Relaxed structures from a DFT study of the aqueous cleavage of the Si-O bond of Si(OH)3-OSi(OH)3 (a cluster model of SiO2) by OH⁻ with N(CH3)4⁺; 3 further explicit waters, its parts already together

They can include metastable forms and fragments. Learned potentials proposed many of the starting structures.

The reactants' complex (4 C, 25 H, 1 N, 11 O and 2 Si atoms, singlet), relaxed in B3LYP-D4 in a continuum of water:
43
pbc="F F F"
O -1.748 0.131 -1.373
Si -1.525 0.979 0.034
O -1.958 0.171 1.341
O -2.336 2.388 -0.194
O 0.074 1.395 0.105
Si 1.302 1.599 1.161
O 1.855 0.155 1.679
O 0.834 2.583 2.381
O 2.597 2.276 0.424
O -1.465 1.668 3.488
C 2.463 -2.505 -3.188
N 2.134 -1.535 -2.094
C 1.201 -2.182 -1.115
C 3.395 -1.131 -1.389
C 1.481 -0.32 -2.683
O -4.523 -0.044 1.895
O -0.16 -1.53 2.252
O -4.959 2.3 0.569
H -1.361 -0.755 -1.417
H -2.163 2.336 3.556
H -3.293 2.401 0.059
H 1.167 -0.524 1.923
H -0.007 2.336 2.85
H 2.535 3.198 0.134
H -1.731 1.087 2.713
H 1.531 -2.793 -3.689
H 2.944 -3.384 -2.742
H 3.142 -2.015 -3.895
H 0.979 -1.465 -0.319
H 0.283 -2.464 -1.645
H 1.692 -3.07 -0.702
H 3.86 -2.028 -0.966
H 3.136 -0.424 -0.594
H 4.065 -0.66 -2.119
H 1.225 0.366 -1.869
H 2.186 0.149 -3.379
H 0.574 -0.636 -3.21
H -4.607 0.013 2.858
H -3.533 -0.006 1.712
H -0.3 -1.619 3.206
H -0.902 -0.931 1.928
H -4.911 1.476 1.119
H -5.171 3.01 1.193

The products' complex (4 C, 25 H, 1 N, 11 O and 2 Si atoms, singlet), relaxed in B3LYP-D4 in a continuum of water:
43
pbc="F F F"
O 0.38 -1.602 3.1
Si 0.942 -1.008 1.656
O 2.584 -1.246 1.696
O 0.524 -2.025 0.424
O 0.479 0.501 1.43
Si -2.299 1.002 3.347
O -3.141 1.382 1.993
O -3.138 1.557 4.644
O -0.802 1.64 3.342
O -2.191 -0.626 3.527
C 2.974 -0.485 -2.108
N 1.94 0.482 -2.602
C 2.368 1.038 -3.927
C 1.791 1.599 -1.612
C 0.629 -0.228 -2.757
O -3.5 -2.149 1.786
O -1.499 1.04 -0.125
O -2.057 -1.559 -0.462
H -0.523 -1.294 3.344
H 3.07 -0.784 2.394
H -0.386 -1.928 0.063
H -2.629 1.341 1.145
H -3.273 2.512 4.725
H -0.208 1.232 2.612
H -2.72 -1.207 2.908
H 3.066 -1.299 -2.836
H 3.927 0.047 -2.006
H 2.649 -0.875 -1.137
H 3.324 1.557 -3.795
H 1.598 1.737 -4.274
H 2.477 0.207 -4.634
H 2.759 2.103 -1.512
H 1.475 1.174 -0.652
H 1.034 2.296 -1.989
H 0.754 -1.031 -3.493
H 0.342 -0.641 -1.785
H -0.119 0.495 -3.102
H -3.017 -1.994 0.935
H -3.384 -3.092 1.977
H -1.267 1.68 -0.813
H -0.651 0.859 0.416
H -2.338 -1.836 -1.347
H -1.945 -0.573 -0.498

An intermediate (4 C, 25 H, 1 N, 11 O and 2 Si atoms, singlet), relaxed in B3LYP-D4 in a continuum of water:
43
pbc="F F F"
O -1.348 1.07 -2.141
Si -1.682 1.469 -0.585
O -2.95 0.551 -0.115
O -2.136 3.044 -0.46
O -0.39 1.172 0.329
Si 0.814 1.623 1.382
O 2.133 0.601 1.636
O 0.752 3.126 2.156
O 1.649 2.439 -0.008
O -2.552 -0.083 2.48
C 0.606 -4.13 -0.448
N 0.191 -2.691 -0.5
C 1.361 -1.845 -0.902
C -0.911 -2.524 -1.503
C -0.294 -2.259 0.852
O 0.132 4.482 -0.933
O -0.06 0.817 2.7
O 1.319 1.489 -2.5
H -0.39 1.174 -2.381
H -2.915 0.29 0.845
H -1.403 3.682 -0.657
H 2.858 0.737 1.01
H 0.29 3.076 3.005
H 2.49 2.857 0.222
H -3.097 0.426 3.099
H 1.412 -4.233 0.288
H 0.957 -4.428 -1.443
H -0.261 -4.732 -0.151
H 1.04 -0.799 -0.925
H 2.159 -1.98 -0.162
H 1.699 -2.166 -1.894
H -0.542 -2.85 -2.482
H -1.195 -1.467 -1.536
H -1.762 -3.141 -1.19
H -0.568 -1.201 0.798
H -1.162 -2.872 1.122
H 0.518 -2.402 1.573
H 0.307 4.554 -1.884
H 0.745 3.765 -0.611
H -1.619 0.257 2.607
H 0.467 0.635 3.489
H 1.524 1.799 -1.575
H 1.816 0.665 -2.608
